Relaxed structures from a DFT study of an extra O atom in amorphous Ta50Si20N30

They can include metastable forms, forms that only their symmetry keeps from distorting, and reference structures, such as a clean host or a free molecule. Many lattices were held, and may come from another functional. Learned potentials proposed many of the starting structures, and made any amorphous part.

A cell of the glass with one added O atom (33 N, 1 O, 22 Si and 55 Ta atoms), relaxed in r2SCAN:
111
Lattice="11.2276 -0.3116 0.0634 -0.3154 11.6392 0.0627 0.0642 0.0625 11.3878" pbc="T T T"
Ta 8.272 5.631 0.149
Si 3.476 2.676 0.23
Si 3.418 6.862 0.154
Ta 6.317 11.008 0.174
Ta 1.036 1.738 0.257
Si 7.594 3.092 0.375
Si 9.056 1.144 0.457
Ta 10.561 7.238 0.625
Ta 10.22 3.534 1.241
N 0.252 0.049 1.277
Ta 5.394 8.07 1.261
Ta 4.256 0.469 1.531
N 7.122 9.395 1.488
N 9.751 5.503 1.55
Ta 9.102 10.403 1.558
Ta 5.417 3.013 1.885
Ta 1.851 8.021 1.978
N 0.532 2.662 2.086
Si 1.373 5.352 2.104
Si 6.552 5.462 2.075
Ta 3.96 5.489 2.39
Ta 1.425 10.948 2.531
Ta 2.524 2.727 2.57
Si 3.899 9.669 2.632
Ta 7.817 1.844 2.656
Ta 7.964 7.8 2.815
Ta 10.497 0.828 2.94
N 5.78 1.119 2.911
Si 10.689 8.749 2.965
Ta 6.298 10.782 2.963
N 7.007 3.96 3.059
N 8.603 -0.18 3.239
N 9.55 2.801 3.184
N 3.059 0.852 3.34
Ta 10.7 6.218 3.431
N 4.195 3.589 3.584
Si 5.606 7.003 3.749
Ta 0.038 3.845 3.854
Si 2.124 6.509 4.23
Ta 8.618 4.395 4.328
N 8.753 6.43 4.331
O 1.72 2.935 4.566
Ta 4.659 1.604 4.665
Si 3.047 8.721 4.73
Ta 1.428 0.838 4.816
Ta 5.808 4.369 4.806
Si 7.056 9.154 4.855
Si 0.871 9.923 4.895
N 10.574 0.692 5.175
Ta 8.579 0.06 5.284
Ta 9.624 8.22 5.319
Ta 3.056 4.356 5.408
Si 7.278 2.263 5.483
N 11.034 6.806 5.649
N 10.195 3.638 5.716
Ta 7.258 6.64 5.935
N 3.072 1.096 6.049
Si 4.52 6.295 6.035
N 4.668 3.21 6.164
Si 5.599 11.332 6.302
Ta 0.32 5.352 6.413
Ta 5.079 8.668 6.593
Ta 2.821 10.649 6.623
Ta 10.707 10.777 6.875
Ta 10.359 1.858 7.048
Ta 8.525 4.081 7.068
N 1.993 4.265 7.081
Ta 0.622 8.334 7.123
N 9.85 8.854 7.264
Ta 7.746 9.631 7.307
N 9.102 0.033 7.402
Si 1.701 1.163 7.365
N 8.836 6.102 7.403
Ta 4.45 1.579 7.498
Ta 5.617 4.17 7.797
N 6.615 7.854 7.76
Ta 7.488 1.418 7.935
N 1.167 6.578 8.08
N 10.584 3.906 8.174
Ta 3.109 5.728 8.306
Si 3.193 8.818 8.274
Ta 1.227 3.265 8.732
Ta 7.383 6.305 8.838
Si 1.377 10.249 8.81
N 5.23 5.857 8.904
Ta 5.046 10.854 8.93
Ta 10.466 5.844 9.048
Si 0.269 0.748 9.268
Ta 10.254 8.852 9.323
N 8.263 9.602 9.32
Si 3.679 3.41 9.377
Si 7.445 3.721 9.495
Ta 9.064 -0.087 9.575
Ta 5.07 7.813 9.559
N 6.983 0.428 9.714
Ta 2.909 0.748 9.754
Ta 9.788 2.797 9.868
N 9.109 7.047 10.017
Ta 1.599 7.741 9.977
Ta 5.589 1.962 10.28
N 5.802 9.417 10.59
N 0.372 6.252 10.698
N 4.644 -0.041 10.815
N 0.365 3.566 10.793
Ta 5.39 5.083 10.929
N 6.608 6.906 10.928
Ta 1.924 4.899 11.045
Ta 7.87 8.594 11.02
Ta 0.616 10.421 11.216
N 9.91 9.17 11.45
Ta 3.419 9.695 11.382

A cell of the glass after its guest was taken out (33 N, 22 Si and 55 Ta atoms), relaxed in r2SCAN:
110
Lattice="11.2276 -0.3116 0.0634 -0.3154 11.6392 0.0627 0.0642 0.0625 11.3878" pbc="T T T"
Ta 8.293 5.642 0.131
Si 3.45 6.877 0.113
Ta 6.34 11.038 0.175
Ta 0.996 1.759 0.252
Si 3.43 2.674 0.276
Si 7.622 3.106 0.379
Si 9.031 1.088 0.468
Ta 10.563 7.246 0.637
Ta 5.436 8.087 1.241
N 0.262 0.031 1.286
Ta 10.173 3.525 1.287
Ta 4.274 0.449 1.538
N 7.157 9.436 1.482
N 9.762 5.495 1.563
Ta 9.19 10.273 1.653
Ta 5.414 3.022 1.883
Ta 1.882 7.942 1.934
N 0.499 2.676 2.058
Si 6.575 5.462 2.068
Si 1.415 5.27 2.242
Ta 3.995 5.539 2.355
Ta 1.429 10.926 2.548
Ta 7.794 1.819 2.643
Ta 2.483 2.744 2.632
Si 3.896 9.656 2.597
Ta 7.98 7.779 2.811
Ta 10.517 0.828 2.938
N 5.751 1.126 2.939
Si 10.802 8.69 2.989
Ta 6.304 10.766 2.969
N 7.001 3.952 3.062
N 8.61 -0.164 3.227
N 9.53 2.743 3.22
N 3.011 0.839 3.326
Ta 10.731 6.182 3.452
N 4.181 3.632 3.552
Si 5.613 7.014 3.747
Ta 0.115 3.695 3.958
Ta 8.642 4.38 4.28
N 8.77 6.421 4.335
Si 2.178 6.578 4.252
Ta 4.543 1.674 4.639
Si 3.05 8.771 4.707
Ta 1.402 0.978 4.826
Ta 5.769 4.375 4.793
Si 7.066 9.144 4.848
Si 0.849 10.008 4.901
N 10.544 0.649 5.187
Ta 8.558 0.067 5.279
Ta 2.917 4.325 5.292
Ta 9.639 8.201 5.306
Si 7.193 2.249 5.478
N -0.16 7.099 5.579
N 10.102 3.647 5.708
Ta 7.259 6.626 5.925
N 3.05 1.079 6.066
N 4.581 3.247 6.147
Si 4.477 6.25 6.05
Ta 0.346 5.292 6.337
Si 5.585 11.337 6.298
Ta 5.08 8.665 6.576
Ta 2.798 10.633 6.628
Ta 10.705 10.781 6.899
Ta 10.39 1.877 7.013
Ta 8.496 4.07 7.054
N 2.039 4.309 7.102
Ta 0.642 8.328 7.123
N 9.863 8.841 7.256
Ta 7.76 9.628 7.293
N 9.094 0.038 7.393
Si 1.679 1.196 7.375
N 8.851 6.083 7.391
Ta 4.441 1.592 7.49
N 6.62 7.844 7.742
Ta 5.615 4.17 7.787
Ta 7.468 1.418 7.918
N 1.151 6.566 8.057
N 10.593 3.89 8.159
Si 3.207 8.811 8.278
Ta 3.123 5.728 8.361
Ta 1.235 3.305 8.748
Ta 7.394 6.303 8.824
Si 1.401 10.252 8.812
N 5.254 5.851 8.91
Ta 5.054 10.864 8.934
Ta 10.471 5.832 9.017
Si 0.276 0.767 9.263
Ta 10.262 8.869 9.323
N 8.26 9.607 9.312
Si 3.686 3.412 9.41
Ta 9.073 -0.079 9.537
Si 7.448 3.718 9.492
Ta 5.103 7.828 9.551
N 6.978 0.439 9.701
Ta 2.915 0.789 9.76
Ta 9.798 2.777 9.874
N 9.111 7.054 9.979
Ta 1.591 7.742 9.968
Ta 5.588 1.972 10.313
N 5.827 9.423 10.604
N 0.339 6.258 10.696
N 4.647 -0.031 10.824
N 0.357 3.602 10.81
Ta 5.397 5.094 10.948
N 6.63 6.91 10.908
Ta 7.884 8.608 11.022
Ta 1.89 4.952 11.14
Ta 0.635 10.437 11.205
N 9.925 9.181 11.423
Ta 3.404 9.7 11.361

A cell of the glass after its guest was taken out (33 N, 22 Si and 55 Ta atoms), relaxed in r2SCAN:
110
Lattice="11.2276 -0.3116 0.0634 -0.3154 11.6392 0.0627 0.0642 0.0625 11.3878" pbc="T T T"
Ta 8.288 5.635 0.129
Si 3.445 6.88 0.118
Ta 1.003 1.761 0.247
Ta 6.342 11.034 0.178
Si 3.435 2.679 0.276
Si 7.615 3.105 0.379
Si 9.038 1.107 0.457
Ta 10.564 7.228 0.632
Ta 5.425 8.091 1.24
N 0.255 0.041 1.28
Ta 10.174 3.518 1.284
Ta 4.274 0.451 1.54
N 7.149 9.423 1.487
N 9.757 5.485 1.564
Ta 9.161 10.33 1.613
Ta 5.419 3.018 1.886
Ta 1.867 7.957 1.932
N 0.5 2.679 2.055
Si 6.577 5.461 2.07
Si 1.416 5.278 2.241
Ta 3.996 5.534 2.351
Ta 1.424 10.933 2.544
Ta 7.802 1.811 2.641
Ta 2.482 2.741 2.633
Si 3.894 9.66 2.6
Ta 7.981 7.788 2.817
Ta 10.525 0.828 2.946
N 5.756 1.127 2.941
Si 10.766 8.71 2.988
Ta 6.3 10.765 2.973
N 7.004 3.947 3.063
N 8.62 -0.177 3.238
N 9.532 2.742 3.222
N 3.014 0.838 3.324
Ta 10.725 6.19 3.445
N 4.181 3.633 3.551
Si 5.611 7.012 3.743
Ta 0.116 3.699 3.957
Si 2.177 6.578 4.247
Ta 8.643 4.381 4.279
N 8.769 6.421 4.337
Ta 4.545 1.677 4.636
Si 3.048 8.771 4.7
Ta 1.406 0.981 4.826
Ta 5.769 4.374 4.792
Si 7.068 9.145 4.853
Si 0.841 10.008 4.893
N 10.546 0.646 5.192
Ta 8.555 0.068 5.283
Ta 2.914 4.325 5.29
Ta 9.638 8.194 5.32
Si 7.189 2.249 5.482
N -0.153 7.101 5.577
N 10.104 3.652 5.707
Ta 7.256 6.628 5.925
N 3.057 1.068 6.064
N 4.579 3.244 6.146
Si 4.479 6.246 6.053
Ta 0.349 5.294 6.335
Si 5.59 11.327 6.299
Ta 5.075 8.663 6.577
Ta 2.788 10.623 6.626
Ta 10.703 10.782 6.9
Ta 10.391 1.879 7.011
Ta 8.497 4.073 7.052
N 2.041 4.308 7.1
Ta 0.646 8.327 7.128
N 9.866 8.844 7.262
Ta 7.756 9.631 7.297
N 9.097 0.04 7.396
Si 1.684 1.19 7.375
N 8.851 6.09 7.388
Ta 4.447 1.586 7.489
N 6.617 7.847 7.743
Ta 5.616 4.167 7.786
Ta 7.472 1.419 7.923
N 1.152 6.562 8.057
N 10.597 3.893 8.157
Si 3.208 8.807 8.281
Ta 3.126 5.725 8.364
Ta 1.237 3.301 8.743
Ta 7.395 6.304 8.824
Si 1.406 10.248 8.82
N 5.255 5.848 8.91
Ta 5.059 10.864 8.935
Ta 10.467 5.834 9.013
Si 0.28 0.765 9.262
Ta 10.264 8.868 9.328
N 8.264 9.607 9.316
Si 3.688 3.407 9.407
Ta 9.078 -0.08 9.546
Si 7.451 3.719 9.491
Ta 5.101 7.824 9.555
N 6.983 0.435 9.705
Ta 2.919 0.788 9.76
Ta 9.802 2.78 9.871
N 9.111 7.053 9.982
Ta 1.591 7.739 9.968
Ta 5.591 1.972 10.315
N 5.824 9.426 10.599
N 0.34 6.251 10.687
N 4.649 -0.025 10.828
N 0.364 3.602 10.804
Ta 5.393 5.093 10.945
N 6.629 6.909 10.912
Ta 7.886 8.604 11.022
Ta 1.895 4.952 11.14
Ta 0.623 10.433 11.208
N 9.925 9.166 11.441
Ta 3.412 9.703 11.359

A cell of the glass with one added O atom (33 N, 1 O, 22 Si and 55 Ta atoms), relaxed in r2SCAN:
111
Lattice="11.1464 -0.1186 0.0235 -0.1181 11.4446 0.0255 0.0248 0.0276 11.6872" pbc="T T T"
Ta 9.258 7.086 0.215
Si -0.109 11.039 0.321
Ta 7.412 1.055 0.422
N 1.63 6.594 0.419
Si 7.172 3.619 0.532
Ta 2.443 0.295 0.698
Ta 4.75 2.408 0.849
Si 3.732 4.879 0.764
Ta 6.533 8.033 0.928
N 9.9 5.216 0.956
Ta 8.645 10.091 0.968
Si 5.133 11.157 0.957
N 2.574 9.331 1.087
Ta 9.706 3.06 1.239
Ta 3.476 7.401 1.324
O 7.584 6.436 1.451
Ta 1.937 3.302 1.72
Si 10.49 8.793 2.056
Ta 5.823 5.111 2.201
Ta 0.4 6.341 2.189
N 5.264 7.292 2.355
N 7.249 9.195 2.364
Si 9.015 0.822 2.538
Ta 0.515 1.14 2.595
Si 3.947 0.787 2.873
Ta 8.823 5.569 2.874
Ta 1.72 9.26 2.872
N 2.268 11.401 2.943
Ta 7.247 2.795 3.041
N 2.203 7.295 3.133
Ta 6.659 10.987 3.098
N 9.227 3.592 3.223
Ta 2.909 5.312 3.325
Si 4.341 3.068 3.433
Si 0.001 3.955 3.357
Si 10.025 7.529 3.985
N 4.802 11.349 4.05
Si 5.032 7.038 4.055
Ta 9.836 10.25 4.129
Ta 7.57 8.331 4.421
Si 6.813 5.374 4.639
Ta 1.96 3.06 4.832
N 7.804 10.299 4.827
N 2.582 9.476 4.867
Ta 1.415 11.366 4.942
Si 10.637 1.438 5.071
Ta 4.622 9.595 5.101
Ta 8.975 3.69 5.28
Ta 0.221 5.774 5.308
Ta 2.833 7.275 5.318
N 2.374 5.151 5.439
Ta 8.103 0.805 5.486
N -0.023 9.995 5.644
Ta 4.829 1.21 5.716
Si 6.568 3.014 5.708
Ta 4.5 4.664 5.657
Si 8.738 6.21 5.675
N 2.692 1.339 5.761
Ta 5.803 7.33 6.419
N 0.974 7.44 6.363
N 6.383 -0.05 6.452
Ta 10.169 8.13 6.517
Si 0.027 3.481 6.553
Ta 1.694 9.397 6.806
Ta 7.634 9.805 7.037
Ta 10.31 11.08 7.199
Si 9.188 2.205 7.477
Ta 2.074 4.701 7.532
Ta 7.031 4.865 7.492
Ta 2.323 0.92 7.697
Si 7.98 7.296 7.795
Si 3.664 7.865 7.802
Ta 4.884 10.366 7.762
N 4.506 1.012 7.965
Ta 9.786 5.178 7.956
Ta 6.754 1.306 8.069
N 2.733 10.441 8.131
Ta 4.52 3.095 8.178
Si 4.617 5.702 8.169
N 0.062 9.235 8.206
N 2.386 2.825 8.563
Ta 1.026 7.228 8.587
N 0.444 0.646 8.744
N 6.523 3.311 8.827
N 8.9 10.496 8.78
Ta 0.214 2.777 8.991
Ta 5.707 7.866 9.411
Ta 9.507 8.537 9.408
N 1.738 5.388 9.552
N 10.168 4.248 9.746
Ta 1.213 10.405 9.699
N 5.243 9.939 9.795
Ta 8.349 3.149 9.863
Si 7.781 6.083 9.91
N 7.466 1.083 10.028
N 2.09 8.468 10.049
Ta 9.835 0.582 10.079
Ta 7.265 10.372 10.062
Ta 4.92 0.644 10.239
Ta 5.598 4.546 10.349
N 2.95 0.004 10.412
N 4.52 2.669 10.441
Ta 3.231 6.691 10.423
N 10.791 7.115 10.409
Ta 2.644 3.657 10.455
Ta 3.666 9.47 11.018
N 8.113 8.75 11.105
Ta 0.318 5.1 11.171
N 4.927 7.834 11.413
Si 0.566 2.197 11.564
Ta 0.745 8.44 11.702

A cell of the glass after its guest was taken out (33 N, 22 Si and 55 Ta atoms), relaxed in r2SCAN:
110
Lattice="11.1464 -0.1186 0.0235 -0.1181 11.4446 0.0255 0.0248 0.0276 11.6872" pbc="T T T"
Ta 0.789 8.456 0.033
Ta 9.33 7.156 0.178
Si 11.008 10.965 0.321
Ta 7.425 1.108 0.442
N 1.636 6.621 0.455
Si 7.172 3.735 0.611
Ta 2.417 0.221 0.69
Si 3.695 4.9 0.749
Ta 4.773 2.447 0.851
N 9.846 5.295 0.93
Ta 6.684 7.711 1.031
Ta 8.647 10.045 0.955
Si 5.116 11.226 0.97
N 2.605 9.341 1.087
Ta 9.719 3.173 1.31
Ta 3.508 7.421 1.331
Ta 1.969 3.29 1.732
Si 10.491 8.744 2.07
Ta 0.35 6.253 2.212
N 7.215 9.158 2.274
Ta 5.684 5.12 2.368
N 5.264 7.275 2.407
Si 9.027 0.813 2.524
Ta 0.529 1.161 2.586
Ta 8.438 5.55 2.571
Si 3.952 0.794 2.853
Ta 1.721 9.276 2.871
N 2.274 11.398 2.936
Ta 7.145 2.703 3.114
N 2.143 7.302 3.123
Ta 6.641 10.947 3.07
N 8.98 3.637 3.175
Si 4.324 3.065 3.443
Ta 2.844 5.331 3.363
Si 0.069 3.864 3.467
Si 9.918 7.377 3.91
N 4.807 11.361 4.041
Si 4.967 7.044 4.1
Ta 9.821 10.228 4.101
Ta 7.526 8.299 4.291
Si 6.779 5.413 4.705
N 7.783 10.263 4.789
Ta 2.106 3.023 4.891
N 2.578 9.484 4.869
Ta 1.388 11.357 4.923
Si 10.636 1.469 5.011
Ta 4.618 9.592 5.077
Ta 9.004 3.706 5.222
Ta 0.261 5.711 5.327
Ta 2.803 7.288 5.329
Ta 8.11 0.786 5.449
N 2.386 5.149 5.478
N -0.036 9.975 5.612
Ta 4.868 1.212 5.71
Ta 4.492 4.678 5.696
Si 8.721 6.196 5.7
N 2.738 1.26 5.754
Si 6.595 3.025 5.775
N 0.952 7.447 6.342
N 6.422 -0.038 6.458
Si 0.046 3.437 6.529
Ta 5.79 7.33 6.45
Ta 10.161 8.117 6.47
Ta 1.68 9.402 6.799
Ta 7.637 9.779 6.988
Ta 10.297 11.073 7.169
Si 9.188 2.213 7.454
Ta 2.077 4.672 7.546
Ta 7.047 4.85 7.537
Ta 2.329 0.928 7.685
Si 7.971 7.283 7.812
Si 3.675 7.877 7.817
Ta 4.917 10.369 7.754
N 4.532 1.018 7.957
Ta 9.799 5.178 7.951
Ta 6.778 1.331 8.078
N 2.752 10.457 8.092
Ta 4.531 3.091 8.212
Si 4.619 5.701 8.196
N 0.078 9.239 8.187
N 2.391 2.808 8.596
Ta 1.058 7.234 8.569
N 0.449 0.654 8.717
N 8.903 10.488 8.74
N 6.522 3.327 8.891
Ta 0.213 2.794 8.992
Ta 9.542 8.529 9.345
Ta 5.727 7.86 9.443
N 1.751 5.397 9.558
N 10.171 4.249 9.749
Ta 1.245 10.431 9.688
N 5.282 9.943 9.793
Ta 8.359 3.164 9.894
Ta 9.837 0.598 10.032
N 7.503 1.109 10.047
Si 7.8 6.114 9.977
N 2.126 8.504 10.04
Ta 7.293 10.4 10.03
Ta 4.958 0.642 10.248
N 4.511 2.681 10.443
Ta 5.595 4.572 10.389
Ta 3.252 6.698 10.427
N 10.866 7.18 10.375
N 2.873 11.426 10.437
Ta 2.631 3.673 10.469
Ta 3.713 9.447 11.016
Ta 0.293 5.215 11.138
N 8.118 8.789 11.082
N 5.036 7.845 11.474
Si 0.568 2.211 11.574

A cell of the glass after its guest was taken out (33 N, 22 Si and 55 Ta atoms), relaxed in r2SCAN:
110
Lattice="11.1464 -0.1186 0.0235 -0.1181 11.4446 0.0255 0.0248 0.0276 11.6872" pbc="T T T"
Ta 9.336 7.144 0.114
Si 11.016 10.91 0.312
Ta 7.428 1.109 0.416
N 1.633 6.632 0.476
Si 7.146 3.724 0.595
Ta 2.4 0.152 0.683
Si 3.67 4.896 0.776
Ta 4.784 2.425 0.852
N 9.91 5.275 0.92
Ta 6.666 7.667 0.94
Ta 8.643 10.056 0.91
Si 5.104 11.217 0.917
N 2.533 9.305 1.061
Ta 9.701 3.131 1.275
Ta 3.538 7.408 1.376
Ta 2.017 3.235 1.776
Si 10.422 8.66 2.118
N 7.146 9.235 2.126
Ta 0.313 6.284 2.251
Ta 5.664 5.114 2.37
Ta 8.391 5.515 2.443
Si 9.019 0.838 2.514
N 5.354 7.323 2.466
Ta 0.525 1.133 2.558
Si 3.926 0.814 2.828
Ta 1.674 9.254 2.848
N 2.272 11.373 2.908
Ta 6.571 11.023 3.017
N 8.981 3.618 3.128
N 2.119 7.304 3.124
Ta 7.1 2.724 3.161
Si 4.335 3.075 3.438
Ta 2.801 5.333 3.388
Si 0.158 3.889 3.458
Si 9.76 7.241 4.003
Ta 7.367 8.362 4.018
N 4.769 11.362 4.011
Si 4.964 6.971 4.122
Ta 9.828 10.244 4.085
Si 7.005 5.543 4.725
N 7.786 10.251 4.664
N 2.604 9.459 4.816
Ta 2.143 2.995 4.908
Ta 1.404 11.327 4.868
Si 10.663 1.457 4.977
Ta 4.646 9.576 5.05
Ta 9.111 3.712 5.14
Ta 2.819 7.274 5.344
Ta 8.114 0.802 5.369
Ta 0.307 5.668 5.425
N 2.479 5.102 5.494
Ta 4.913 1.267 5.643
Ta 4.626 4.697 5.646
N -0.023 9.947 5.564
N 2.784 1.205 5.687
Si 6.717 3.079 5.862
Si 8.968 5.951 6.32
N 0.94 7.466 6.301
N 6.417 -0.026 6.398
Ta 5.91 7.337 6.418
Ta 10.158 8.141 6.517
Si 0.087 3.389 6.568
Ta 1.714 9.418 6.751
Ta 7.662 9.842 6.899
Ta 10.319 11.071 7.116
Si 9.189 2.175 7.382
Ta 2.172 4.627 7.536
Ta 2.314 0.978 7.62
Ta 7.014 4.963 7.679
Si 3.743 7.929 7.69
Ta 4.898 10.388 7.725
N 4.524 1.027 7.88
Ta 6.761 1.319 8.052
Si 7.874 7.515 8.091
N 0.124 9.311 8.137
N 2.738 10.511 8.054
Ta 4.521 3.083 8.201
Si 4.577 5.712 8.171
Ta 1.156 7.239 8.484
N 2.387 2.774 8.635
N 8.843 10.614 8.622
N 0.439 0.67 8.695
N 6.497 3.311 8.885
Ta 9.681 5.869 8.884
Ta 0.215 2.776 9.059
N 1.738 5.359 9.505
Ta 5.608 7.813 9.487
Ta 9.671 8.818 9.462
Ta 1.253 10.434 9.636
Ta 8.351 3.116 9.832
N 10.162 4.13 9.837
N 5.255 9.902 9.764
Ta 9.833 0.542 10.035
N 7.507 1.085 10.017
N 2.108 8.477 10.015
Ta 7.267 10.374 9.973
Ta 4.965 0.605 10.191
N 10.841 7.028 10.223
Si 7.531 6.049 10.262
N 4.476 2.618 10.448
Ta 5.52 4.521 10.39
N 2.879 11.421 10.425
Ta 2.631 3.62 10.502
Ta 3.202 6.653 10.456
Ta 3.671 9.441 11.005
N 8.119 8.786 11.074
Ta 0.364 5.251 11.185
N 4.942 7.798 11.474
Si 0.609 2.152 11.608
Ta 0.759 8.452 11.666

A cell of the glass after its guest was taken out (33 N, 22 Si and 55 Ta atoms), relaxed in r2SCAN:
110
Lattice="11.1464 -0.1186 0.0235 -0.1181 11.4446 0.0255 0.0248 0.0276 11.6872" pbc="T T T"
Ta 9.373 7.175 0.149
Si -0.103 11.018 0.251
Ta 7.423 1.107 0.364
N 1.716 6.683 0.495
Si 7.128 3.735 0.568
Ta 2.448 0.16 0.691
Si 3.682 4.894 0.821
Ta 4.775 2.44 0.868
Ta 6.701 7.641 0.938
Ta 8.664 10.058 0.879
Si 5.108 11.236 0.921
Ta 9.703 3.094 0.976
N 9.963 5.33 0.973
N 2.572 9.324 1.078
Ta 3.609 7.432 1.404
Ta 1.877 3.297 1.728
Si 10.492 8.768 2.092
N 7.173 9.244 2.068
Ta 0.386 6.409 2.253
Ta 5.732 5.092 2.383
Si 9.025 0.811 2.464
Ta 0.504 1.039 2.497
Ta 8.514 5.521 2.526
N 5.434 7.351 2.541
Si 3.97 0.792 2.863
Ta 1.744 9.255 2.876
N 2.28 11.409 2.937
Ta 7.242 2.739 3.044
N 9.195 3.569 2.979
Ta 6.612 11.012 2.99
Si 11.055 3.894 3.214
N 2.206 7.298 3.16
Ta 2.808 5.286 3.409
Si 4.292 3.047 3.47
Si 9.712 7.421 3.948
Ta 7.226 8.302 3.957
N 4.81 11.326 4.023
Ta 9.779 10.188 4.127
Si 4.955 6.862 4.155
N 7.723 10.186 4.665
Si 7.028 5.508 4.75
N 2.627 9.463 4.839
Ta 1.528 3.042 4.945
Ta 1.414 11.375 4.895
Si 10.571 1.317 4.96
Ta 9.164 3.609 5.075
Ta 0.19 5.843 5.15
Ta 4.659 9.561 5.056
Ta 8.075 0.749 5.364
Ta 2.824 7.247 5.392
N 2.345 5.049 5.463
Ta 4.853 1.257 5.648
N -0.004 9.931 5.57
N 2.663 1.419 5.678
Si 6.69 3.041 5.732
Ta 4.548 4.634 5.663
N 0.938 7.42 6.331
N 6.406 -0.049 6.397
Ta 5.918 7.293 6.438
Si 9.162 5.734 6.518
Ta 10.174 8.11 6.539
Ta 1.724 9.413 6.755
Ta 7.66 9.764 6.896
Si 10.814 3.924 6.978
Ta 10.34 11.056 7.13
Si 9.23 2.137 7.381
Ta 2.099 4.68 7.516
Ta 2.328 0.972 7.619
Ta 7.028 4.841 7.582
Si 3.754 7.917 7.734
Ta 4.909 10.398 7.721
N 4.515 1.045 7.875
Ta 6.757 1.369 8
Si 7.927 7.376 8.057
N 0.126 9.291 8.14
N 2.748 10.501 8.06
Ta 4.482 3.111 8.176
Si 4.633 5.716 8.171
Ta 1.186 7.275 8.537
N 2.358 2.827 8.571
N 8.858 10.546 8.606
N 0.461 0.674 8.692
N 6.449 3.311 8.894
Ta 9.739 5.721 9.019
Ta 0.199 2.772 9.067
Ta 9.669 8.747 9.448
N 1.785 5.416 9.534
Ta 5.664 7.866 9.478
Ta 1.275 10.433 9.633
N 5.272 9.944 9.765
Ta 8.293 3.082 9.892
Ta 7.292 10.375 9.946
Ta 9.834 0.533 10.006
N 7.49 1.059 9.957
N 2.146 8.496 10.028
Ta 4.962 0.632 10.198
N 10.127 3.988 10.246
Si 7.552 6.03 10.264
N 10.875 7.011 10.261
Ta 5.501 4.539 10.397
N 2.892 11.433 10.416
N 4.458 2.626 10.462
Ta 2.645 3.67 10.472
Ta 3.258 6.691 10.48
N 8.117 8.78 11.041
Ta 3.706 9.457 11.023
Ta 0.43 5.26 11.24
N 5.001 7.815 11.478
Si 0.687 2.046 11.56
Ta 0.799 8.477 11.67

A cell of the glass with one added O atom (33 N, 1 O, 22 Si and 55 Ta atoms), relaxed in r2SCAN:
111
Lattice="11.1621 -0.0976 -0.174 -0.0972 11.5372 -0.1223 -0.1729 -0.1201 11.6231" pbc="T T T"
Ta 2.748 11.443 -0.086
Ta 9.174 2.002 0.144
N 6.878 5.28 0.419
N 5.451 7.979 0.352
Ta 3.454 8.728 0.485
Ta 6.313 3.225 0.599
N 4.238 4.178 0.696
Si 0.499 2.835 0.84
Ta 5.043 6.053 0.943
Si 9.814 4.644 1.019
N 9.189 0.088 1.087
N 2.991 6.784 1.245
Si 0.781 9.167 1.33
Ta 2.2 4.821 1.412
Ta 0.228 0.19 1.464
Ta 6.972 0.405 1.601
Ta 3.752 2.308 1.605
Ta 9.111 9.531 1.608
N 2.208 0.936 1.794
Si 4.702 10.501 1.902
Ta 10.475 6.955 2.057
N 8.364 7.673 2.172
Ta 6.329 8.453 2.248
Ta 7.699 5.692 2.343
N 5.752 2.19 2.377
Si 8.545 3.096 2.351
N 5.694 6.444 2.695
N 2.927 3.54 2.949
Ta 2.12 7.549 2.95
Ta 9.12 0.64 3.268
Ta 1.151 2.482 3.282
Ta 2.722 11.368 3.279
N 0.05 0.625 3.528
Si 5.154 0.894 3.531
Si 0.23 5.028 3.611
N 9.231 10.052 3.641
Ta 0.133 9.956 3.727
Si 6.603 10.571 3.886
N 2.255 9.465 4.01
Ta 6.589 3.449 4.061
Ta 8.716 8.053 4.288
Ta 4.266 9.032 4.265
N 3.558 6.966 4.367
N 4.943 4.469 4.521
Ta 3.001 4.878 4.46
Ta 5.747 6.527 4.729
Si 0.153 7.487 4.654
Si 8.226 5.455 4.85
N 5.657 1.739 5.032
Ta 9.42 3.178 4.965
N 9.185 1.119 5.261
Si 2.722 1.488 5.295
Si 0.939 3.595 5.581
Ta 0.188 1.03 5.704
Ta 8.752 10.658 5.678
Ta 4.751 -0.08 6.039
Si 6.815 8.87 5.986
Ta 1.985 10.227 5.963
N -0.162 10.514 5.971
Ta 10.623 5.691 6.071
Ta 2.448 7.255 6.205
Ta 4.669 3.199 6.303
Ta 7.274 1.664 6.433
Si 8.378 7.051 6.642
Ta 10.867 8.573 6.897
N 8.783 3.071 7.005
Ta 7.268 4.551 7.134
Si 4.712 5.811 7.119
Ta 4.589 8.741 7.206
Ta 2.387 4.614 7.433
N 3.327 10.437 7.461
N 8.466 0.449 7.589
N 5.628 0.832 7.687
Ta 2.154 1.786 7.717
Ta 10.782 3.428 7.651
N 0.098 1.411 7.886
Ta 6.912 10.634 8.03
N 3.776 3.046 8.174
Ta 10.123 11.128 8.169
Si 0.994 6.696 8.341
Si 8.785 8.883 8.463
Ta 6.658 7.228 8.551
N 0.593 9.972 8.578
Ta 9.708 6.314 8.715
Ta 8.579 2.178 8.899
Ta 2.329 9.005 8.902
Ta 4.276 11.346 9.019
Ta 5.831 2.466 9.065
N 1.348 3.36 9.215
N 9.642 4.175 9.227
N 4.69 8.006 9.151
Si 5.519 5.014 9.34
O 2.361 0.71 9.439
Ta 3.378 6.435 9.378
N 9.717 0.783 10.008
Ta 0.529 1.488 10.183
Ta 3.268 3.719 10.173
Ta 10.909 9.206 10.233
Ta 7.912 4.865 10.308
Ta 5.678 9.221 10.441
N 3.57 9.898 10.434
Si 6.498 0.221 10.6
N 7.504 2.837 10.579
Si 8.086 8 10.586
Ta 8.548 10.612 10.635
Ta 0.127 4.474 10.682
N 2.119 5.263 10.851
Si 4.535 1.486 11.028
N 0.647 11.206 10.99
Si 9.828 6.645 11.238
Ta 1.208 7.037 11.307
